Relaxed structures from a DFT study of Mg on Ga's site at the Ga core of the 30° Shockley partial in GaAs (F-43m)

They can include metastable forms and reference structures, such as a clean host or a free molecule. Learned potentials proposed many of the starting structures, and made any amorphous part.

The defect in the dipole's cell (As288Ga287Mg, net moment 0.4 μB), relaxed in r2SCAN:
576
Lattice="21.4436 -19.6645 0.9696 20.3312 19.6645 -0.8532 0 0 16.0337" pbc="T T T"
As 12.495 9.413 -0.37
Ga 28.722 10.225 -0.283
As 17.198 6.131 -0.188
As 24.153 6.119 -0.153
Ga 19.518 6.941 -0.154
Ga 26.459 6.934 -0.204
As 19.489 9.395 -0.167
As 26.426 9.387 -0.208
Ga 14.83 10.226 -0.238
Ga 21.804 10.207 -0.159
As 14.851 12.683 -0.213
Ga 17.263 3.681 -0.121
Ga 24.222 3.666 -0.099
As 21.805 12.663 -0.123
Ga 17.179 13.496 -0.136
Ga 24.113 13.477 -0.15
As 24.139 15.933 -0.074
Ga 22.028 0.396 0.041
As 17.245 15.954 -0.044
Ga 19.572 16.775 -0.021
As 12.97 -0.455 0.141
Ga 15.215 0.415 0.051
Ga 26.851 -2.865 0.226
As 31.522 -3.619 0.312
Ga 12.987 -2.916 0.288
Ga 10.729 -6.304 0.472
Ga 31.579 -6.064 0.461
As 10.757 -3.894 0.478
As 8.392 -7.006 0.598
Ga 6.1 -2.899 0.722
Mg 33.927 -2.801 0.852
As 6.14 -0.425 0.862
Ga 3.901 0.444 0.97
As 41.22 -0.424 1.104
Ga 38.923 0.404 1.171
As 4.22 2.886 1.206
Ga 6.581 3.69 1.267
As 34.202 -0.301 1.377
As 6.638 6.147 1.367
Ga 34.49 3.75 1.518
As 34.529 6.195 1.547
Ga 8.984 6.936 1.553
Ga 11.331 10.277 1.604
As 11.428 2.811 1.681
As 32.182 3.027 1.69
As 13.691 6.133 1.715
Ga 29.909 6.997 1.677
As 29.891 9.437 1.698
As 9.583 -0.62 1.766
Ga 13.744 3.678 1.794
Ga 27.686 3.674 1.85
As 27.624 6.132 1.792
Ga 16.02 6.947 1.8
As 16.002 9.402 1.778
As 22.962 9.388 1.841
Ga 18.325 10.216 1.834
Ga 25.271 10.201 1.805
As 25.263 12.653 1.835
As 18.435 2.855 1.906
As 25.386 2.852 1.908
Ga 20.748 3.669 1.917
As 20.682 6.121 1.858
Ga 22.995 6.934 1.851
As 18.339 12.672 1.87
Ga 20.657 13.488 1.892
As 23.22 -0.422 2.044
As 30.071 -0.405 1.952
Ga 25.524 0.397 2.005
As 20.711 15.946 1.977
Ga 23.025 16.775 1.958
As 16.278 -0.415 2.111
Ga 11.766 0.399 2.075
Ga 18.577 0.406 2.066
As 18.726 -16.79 2.218
Ga 21.036 -15.959 2.18
As 21.039 -3.686 2.186
Ga 16.408 -2.868 2.215
Ga 23.352 -2.874 2.186
As 21.106 -13.502 2.256
Ga 16.499 -12.665 2.319
Ga 23.425 -12.685 2.262
As 16.502 -10.215 2.34
As 23.447 -10.229 2.289
Ga 18.811 -9.404 2.293
Ga 25.772 -9.415 2.329
As 18.787 -6.951 2.274
As 25.762 -6.959 2.301
Ga 21.1 -6.139 2.255
As 14.116 -3.703 2.307
As 28.026 -3.68 2.282
Ga 30.35 -2.839 2.269
Ga 14.155 -6.157 2.354
Ga 28.089 -6.136 2.365
Ga 9.557 -3.008 2.409
Ga 32.194 0.688 2.384
As 30.453 -10.254 2.475
Ga 11.875 -9.439 2.471
As 11.861 -6.996 2.498
As 32.798 -6.912 2.506
Ga 7.233 -6.199 2.617
As 7.252 -3.755 2.671
Ga 7.494 0.417 2.748
Ga 35.151 -6.121 2.764
As 35.248 -3.686 2.883
Ga 37.557 -2.904 2.971
As 2.832 -0.424 2.979
Ga 0.547 0.421 3.04
As 37.793 -0.437 3.168
Ga 35.524 0.421 3.286
As 7.796 2.83 3.259
As 35.628 2.897 3.491
Ga 10.171 3.591 3.606
As 10.165 6.075 3.59
Ga 33.379 6.993 3.57
As 12.495 9.412 3.637
Ga 31.081 3.861 3.706
As 31.049 6.274 3.691
Ga 12.493 6.938 3.692
Ga 28.736 10.225 3.722
As 14.928 2.855 3.842
As 28.844 2.859 3.844
As 17.192 6.123 3.82
Ga 26.467 6.946 3.801
As 19.491 9.393 3.84
As 26.433 9.398 3.798
Ga 14.831 10.215 3.775
Ga 21.808 10.209 3.849
As 14.854 12.671 3.804
As 21.92 2.851 3.93
Ga 17.256 3.67 3.89
Ga 24.224 3.667 3.906
As 24.162 6.122 3.852
Ga 19.514 6.937 3.854
As 21.818 12.667 3.883
Ga 17.18 13.487 3.881
Ga 24.13 13.487 3.857
As 24.183 15.948 3.93
Ga 22.064 0.4 4.038
Ga 28.925 0.373 3.969
As 17.267 15.944 3.994
Ga 19.58 16.774 4.006
As 19.768 -0.419 4.06
As 26.633 -0.423 4.052
Ga 15.057 0.411 4.085
As 22.184 -16.782 4.177
Ga 24.512 -15.95 4.186
Ga 17.587 -15.947 4.242
As 17.575 -3.689 4.216
As 24.52 -3.692 4.217
Ga 19.878 -2.871 4.182
Ga 26.837 -2.869 4.249
As 12.733 -0.434 4.198
As 17.646 -13.491 4.308
As 24.585 -13.496 4.27
Ga 19.954 -12.677 4.268
Ga 26.918 -12.681 4.33
As 19.967 -10.221 4.295
As 26.953 -10.221 4.346
Ga 22.283 -9.409 4.289
As 15.326 -6.961 4.343
As 22.264 -6.955 4.269
Ga 17.63 -6.142 4.28
Ga 24.585 -6.146 4.29
Ga 12.94 -2.883 4.3
As 13.049 -10.235 4.444
Ga 15.349 -9.41 4.356
As 29.303 -6.928 4.396
As 31.677 -3.573 4.365
Ga 29.288 -9.4 4.451
Ga 10.67 -6.14 4.489
Ga 31.639 -6.054 4.477
As 10.637 -3.66 4.501
As 8.383 -6.991 4.606
Ga 6.17 -2.9 4.723
Ga 34.083 -2.856 4.849
As 6.416 -0.436 4.819
Ga 4.09 0.419 4.941
Ga 32.256 0.658 4.867
As 41.16 -0.424 5.138
Ga 38.871 0.416 5.211
As 4.249 2.875 5.204
As 34.382 -0.427 5.292
Ga 6.597 3.681 5.26
As 6.649 6.142 5.363
Ga 34.511 3.771 5.505
As 34.534 6.208 5.56
Ga 8.989 6.936 5.553
Ga 11.333 10.263 5.615
As 11.386 2.787 5.712
As 32.231 2.983 5.652
As 13.678 6.115 5.727
Ga 29.901 7.011 5.721
As 29.888 9.447 5.721
Ga 13.724 3.652 5.811
Ga 27.675 3.68 5.83
As 27.618 6.137 5.801
Ga 16.013 6.93 5.81
As 16.003 9.387 5.786
As 22.962 9.385 5.848
Ga 18.328 10.204 5.842
Ga 25.27 10.196 5.814
As 25.259 12.647 5.849
As 30.244 -0.351 5.946
As 18.441 2.854 5.911
As 25.378 2.854 5.919
Ga 20.752 3.668 5.923
As 20.684 6.12 5.864
Ga 22.996 6.932 5.855
As 18.348 12.661 5.877
Ga 20.666 13.484 5.896
Ga 18.595 0.405 6.037
Ga 25.489 0.399 6.042
As 20.733 15.941 5.983
Ga 23.043 16.781 5.956
As 16.302 -0.421 6.057
As 23.195 -0.423 6.071
As 18.721 -16.784 6.232
Ga 21.034 -15.954 6.193
As 21.035 -3.687 6.202
Ga 16.408 -2.873 6.208
Ga 23.347 -2.874 6.201
As 21.104 -13.498 6.266
Ga 16.506 -12.662 6.327
Ga 23.424 -12.675 6.273
As 23.452 -10.219 6.296
Ga 18.812 -9.403 6.305
Ga 25.78 -9.404 6.339
As 18.786 -6.951 6.288
As 25.778 -6.946 6.308
Ga 14.159 -6.161 6.348
Ga 21.098 -6.14 6.267
As 14.117 -3.708 6.285
As 28.08 -3.657 6.275
Ga 30.416 -2.789 6.29
Ga 11.625 0.387 6.272
As 16.504 -10.213 6.353
Ga 11.875 -9.442 6.448
As 11.863 -7 6.44
Ga 28.109 -6.119 6.372
As 30.454 -10.254 6.482
As 32.793 -6.927 6.53
Ga 7.228 -6.212 6.636
Ga 9.524 -3.006 6.626
As 7.227 -3.772 6.716
Ga 35.136 -6.147 6.768
As 35.183 -3.686 6.893
As 2.875 -0.416 6.92
Ga 7.35 0.438 6.949
Ga 37.532 -2.88 6.961
Ga 0.585 0.422 7
As 37.706 -0.416 7.211
As 9.516 -0.613 7.257
As 7.759 2.856 7.287
Ga 35.403 0.439 7.351
As 35.6 2.901 7.497
Ga 10.149 3.608 7.628
As 10.156 6.086 7.601
Ga 33.369 7 7.581
As 12.497 9.408 7.647
Ga 31.088 3.729 7.687
As 31.069 6.183 7.688
Ga 12.491 6.937 7.702
Ga 28.721 10.226 7.736
As 14.949 2.852 7.848
As 28.817 2.882 7.842
As 17.201 6.124 7.827
Ga 26.458 6.935 7.813
As 19.493 9.39 7.849
As 26.426 9.387 7.809
Ga 14.833 10.212 7.776
As 14.859 12.673 7.803
Ga 29.005 0.434 7.912
As 21.914 2.85 7.942
Ga 17.264 3.676 7.894
Ga 24.22 3.668 7.917
As 24.152 6.12 7.864
Ga 19.519 6.937 7.862
Ga 21.808 10.204 7.857
As 21.81 12.659 7.893
Ga 17.189 13.486 7.88
Ga 24.118 13.476 7.867
As 24.148 15.931 7.944
As 26.702 -0.411 8.029
As 17.259 15.944 7.975
Ga 19.587 16.776 7.999
As 19.724 -0.417 8.077
Ga 15.215 0.414 8.067
Ga 22.027 0.397 8.057
As 22.195 -16.782 8.179
Ga 24.523 -15.953 8.185
As 17.555 -3.685 8.226
As 24.542 -3.684 8.217
Ga 19.859 -2.868 8.19
Ga 26.867 -2.861 8.242
As 12.97 -0.456 8.158
Ga 17.578 -15.96 8.255
As 17.639 -13.501 8.319
As 24.589 -13.498 8.269
Ga 19.95 -12.682 8.279
Ga 26.924 -12.692 8.332
As 19.969 -10.226 8.303
Ga 22.285 -9.409 8.298
As 22.271 -6.954 8.275
Ga 17.616 -6.139 8.29
Ga 24.593 -6.139 8.295
Ga 12.987 -2.916 8.305
As 26.954 -10.228 8.353
Ga 15.335 -9.41 8.366
As 15.31 -6.958 8.354
As 29.297 -6.934 8.408
As 31.643 -3.584 8.396
As 13.026 -10.216 8.455
Ga 29.288 -9.407 8.46
Ga 10.728 -6.303 8.49
Ga 31.63 -6.066 8.499
As 10.757 -3.894 8.495
As 8.391 -7.005 8.616
Ga 6.106 -2.899 8.739
Ga 34.001 -2.814 8.875
As 6.142 -0.425 8.879
Ga 3.904 0.445 8.989
As 41.223 -0.423 9.122
Ga 38.93 0.408 9.189
As 4.221 2.886 9.223
As 34.168 -0.373 9.321
Ga 6.582 3.69 9.284
As 6.638 6.146 9.384
Ga 34.489 3.742 9.536
As 34.525 6.187 9.564
Ga 8.983 6.933 9.569
Ga 11.332 10.256 9.626
As 11.428 2.81 9.697
As 32.191 2.987 9.703
As 13.691 6.129 9.732
Ga 29.908 6.995 9.697
As 29.89 9.435 9.717
As 9.584 -0.62 9.783
Ga 13.744 3.675 9.811
As 27.622 6.132 9.809
Ga 16.022 6.936 9.814
As 16.008 9.388 9.788
Ga 18.329 10.209 9.849
Ga 25.271 10.201 9.822
As 18.435 2.854 9.924
As 25.383 2.853 9.925
Ga 20.748 3.668 9.935
Ga 27.682 3.675 9.868
As 20.681 6.121 9.876
Ga 22.994 6.933 9.869
As 22.962 9.387 9.859
As 18.346 12.665 9.886
As 25.264 12.653 9.854
Ga 20.663 13.485 9.906
As 30.045 -0.414 9.971
Ga 25.519 0.399 10.021
As 20.722 15.942 9.992
Ga 23.032 16.775 9.974
As 16.277 -0.415 10.128
As 23.217 -0.422 10.058
Ga 11.767 0.398 10.092
Ga 18.577 0.406 10.083
As 18.729 -16.791 10.236
Ga 21.04 -15.958 10.198
As 21.034 -3.688 10.199
Ga 16.407 -2.868 10.232
Ga 23.345 -2.874 10.194
As 21.106 -13.503 10.273
Ga 16.496 -12.672 10.336
Ga 23.426 -12.684 10.279
As 23.449 -10.228 10.305
Ga 18.809 -9.408 10.309
Ga 25.775 -9.414 10.345
As 18.786 -6.955 10.289
As 25.766 -6.958 10.316
Ga 21.098 -6.141 10.269
As 14.115 -3.703 10.325
As 28.05 -3.68 10.289
Ga 30.38 -2.831 10.333
As 16.5 -10.221 10.356
Ga 14.154 -6.157 10.371
Ga 28.094 -6.135 10.386
Ga 9.558 -3.008 10.427
Ga 32.171 0.644 10.412
As 30.451 -10.257 10.494
Ga 11.873 -9.438 10.49
As 11.859 -6.995 10.516
As 32.795 -6.934 10.541
Ga 7.233 -6.199 10.635
As 7.254 -3.754 10.69
Ga 35.139 -6.154 10.765
As 35.19 -3.695 10.847
Ga 7.495 0.416 10.766
Ga 37.546 -2.897 10.956
As 2.832 -0.424 10.996
Ga 0.545 0.419 11.06
As 37.787 -0.441 11.177
Ga 35.499 0.354 11.301
As 7.796 2.829 11.276
As 35.615 2.849 11.493
Ga 10.17 3.588 11.623
As 10.164 6.071 11.606
Ga 33.376 6.989 11.586
Ga 31.086 3.837 11.718
As 31.05 6.255 11.704
Ga 12.493 6.932 11.71
As 12.496 9.403 11.658
Ga 28.735 10.226 11.739
As 17.191 6.123 11.839
Ga 26.465 6.945 11.819
As 26.432 9.398 11.816
Ga 14.834 10.203 11.776
As 14.859 12.654 11.799
As 14.928 2.855 11.859
As 21.919 2.851 11.948
As 28.84 2.854 11.859
Ga 17.255 3.67 11.909
Ga 24.223 3.667 11.925
As 24.16 6.122 11.871
Ga 19.513 6.937 11.872
As 19.491 9.393 11.858
Ga 21.807 10.209 11.866
As 21.817 12.666 11.901
Ga 17.18 13.485 11.89
Ga 24.13 13.487 11.875
As 24.183 15.947 11.949
Ga 28.913 0.371 11.997
As 17.253 15.942 11.985
Ga 19.57 16.771 12.005
As 19.767 -0.42 12.077
As 26.622 -0.427 12.066
Ga 15.058 0.411 12.102
Ga 22.063 0.399 12.055
As 22.184 -16.784 12.196
Ga 24.512 -15.952 12.203
As 17.575 -3.691 12.232
As 24.507 -3.697 12.22
Ga 19.877 -2.871 12.197
Ga 26.82 -2.875 12.245
As 12.733 -0.434 12.215
Ga 17.574 -15.969 12.258
As 17.637 -13.508 12.324
As 24.584 -13.498 12.286
Ga 19.947 -12.687 12.285
Ga 26.916 -12.684 12.347
As 19.961 -10.23 12.31
Ga 22.278 -9.415 12.304
As 22.259 -6.96 12.283
Ga 24.579 -6.15 12.302
Ga 17.629 -6.143 12.296
Ga 12.94 -2.882 12.318
As 26.95 -10.224 12.363
Ga 15.347 -9.413 12.372
As 15.325 -6.964 12.359
As 29.297 -6.935 12.416
As 31.655 -3.585 12.409
As 13.047 -10.24 12.46
Ga 29.285 -9.406 12.471
Ga 10.67 -6.139 12.508
Ga 31.632 -6.066 12.51
As 10.637 -3.659 12.52
As 8.383 -6.99 12.624
Ga 6.17 -2.9 12.741
As 6.416 -0.436 12.836
Ga 34.063 -2.877 12.874
Ga 32.251 0.624 12.898
Ga 4.088 0.417 12.958
As 41.149 -0.427 13.151
Ga 38.855 0.407 13.242
As 4.248 2.873 13.221
As 34.378 -0.449 13.334
Ga 6.596 3.678 13.277
As 6.646 6.138 13.38
Ga 34.506 3.75 13.511
As 34.532 6.193 13.57
Ga 8.987 6.932 13.57
Ga 11.328 10.264 13.631
As 11.386 2.787 13.729
As 32.227 2.959 13.668
As 13.678 6.115 13.747
Ga 29.902 7.007 13.73
As 29.888 9.444 13.734
Ga 13.724 3.653 13.829
Ga 27.674 3.678 13.847
As 27.618 6.136 13.817
Ga 16.011 6.937 13.827
As 15.998 9.394 13.802
Ga 25.269 10.196 13.831
As 18.441 2.855 13.93
As 25.377 2.851 13.935
Ga 20.752 3.669 13.941
As 20.683 6.121 13.883
Ga 22.995 6.933 13.874
As 22.96 9.386 13.867
Ga 18.323 10.21 13.858
As 25.257 12.647 13.867
As 18.341 12.666 13.894
Ga 20.66 13.486 13.911
As 30.226 -0.378 13.961
As 20.719 15.944 13.993
Ga 23.032 16.781 13.97
As 16.303 -0.421 14.075
As 23.194 -0.425 14.088
Ga 18.595 0.406 14.055
Ga 25.487 0.396 14.062
As 18.714 -16.791 14.249
Ga 21.027 -15.958 14.209
As 21.034 -3.689 14.217
Ga 16.41 -2.873 14.225
Ga 23.345 -2.876 14.213
As 21.099 -13.503 14.282
Ga 16.501 -12.669 14.342
Ga 23.418 -12.68 14.288
As 23.444 -10.226 14.312
Ga 18.81 -9.406 14.32
As 18.784 -6.953 14.304
As 25.762 -6.957 14.322
Ga 21.096 -6.142 14.283
As 14.118 -3.708 14.302
As 28.017 -3.675 14.27
Ga 30.333 -2.827 14.312
Ga 11.625 0.387 14.289
As 16.501 -10.218 14.369
Ga 25.77 -9.414 14.354
Ga 14.16 -6.161 14.364
Ga 28.089 -6.134 14.388
As 30.451 -10.261 14.5
Ga 11.875 -9.443 14.463
As 11.864 -7.001 14.456
As 32.793 -6.933 14.551
Ga 9.523 -3.006 14.644
Ga 7.226 -6.212 14.653
As 7.226 -3.772 14.735
Ga 35.149 -6.156 14.753
As 35.193 -3.738 14.855
As 2.869 -0.416 14.935
Ga 37.504 -2.905 14.954
Ga 0.577 0.419 15.014
Ga 7.35 0.438 14.966
As 37.688 -0.43 15.233
As 9.516 -0.612 15.274
As 7.758 2.856 15.305
Ga 35.391 0.453 15.414
As 35.603 2.916 15.509
Ga 10.149 3.608 15.646
As 10.156 6.086 15.618
Ga 33.372 6.995 15.593
Ga 31.084 3.733 15.698
As 31.069 6.186 15.698
Ga 12.49 6.941 15.72
Ga 29.011 0.43 15.935
As 14.949 2.853 15.866
As 28.816 2.878 15.856
As 26.704 -0.414 16.047
As 21.916 2.849 15.959
As 19.725 -0.417 16.095
As 22.189 -16.786 16.194
Ga 24.517 -15.958 16.201
As 17.558 -3.685 16.243
As 24.53 -3.687 16.235
Ga 19.864 -2.869 16.208
Ga 17.577 -15.952 16.271
As 17.64 -13.495 16.335
As 24.583 -13.504 16.286
Ga 19.95 -12.68 16.296
Ga 26.917 -12.701 16.348
As 19.968 -10.224 16.32
Ga 22.284 -9.41 16.315
As 22.267 -6.955 16.293
Ga 17.618 -6.139 16.306
Ga 24.588 -6.142 16.313
As 26.94 -10.242 16.369
Ga 15.336 -9.411 16.381
As 15.311 -6.958 16.371
As 29.269 -6.964 16.421
As 13.028 -10.219 16.469
Ga 29.271 -9.426 16.476
